Relaxed crystal structures

SnI2 (P42/mnm), relaxed in r2SCAN:
{"group": "P4_2/mnm", "cell": {"a": 7.58, "c": 4.638}, "sites": [["Sn", "2a", 0, 0, 0], ["I", "4f", 0.2971, 0.2971, 0]]}

K2Te (P42/mnm), relaxed in r2SCAN:
{"group": "P4_2/mnm", "cell": {"a": 7.719, "c": 5.549}, "sites": [["Te", "2a", 0, 0, 0], ["K", "4f", 0.3129, 0.3129, 0]]}

TeI2 (P42/mnm), relaxed in r2SCAN:
{"group": "P4_2/mnm", "cell": {"a": 8.751, "c": 4.131}, "sites": [["Te", "2a", 0, 0, 0], ["I", "4f", 0.3253, 0.3253, 0]]}
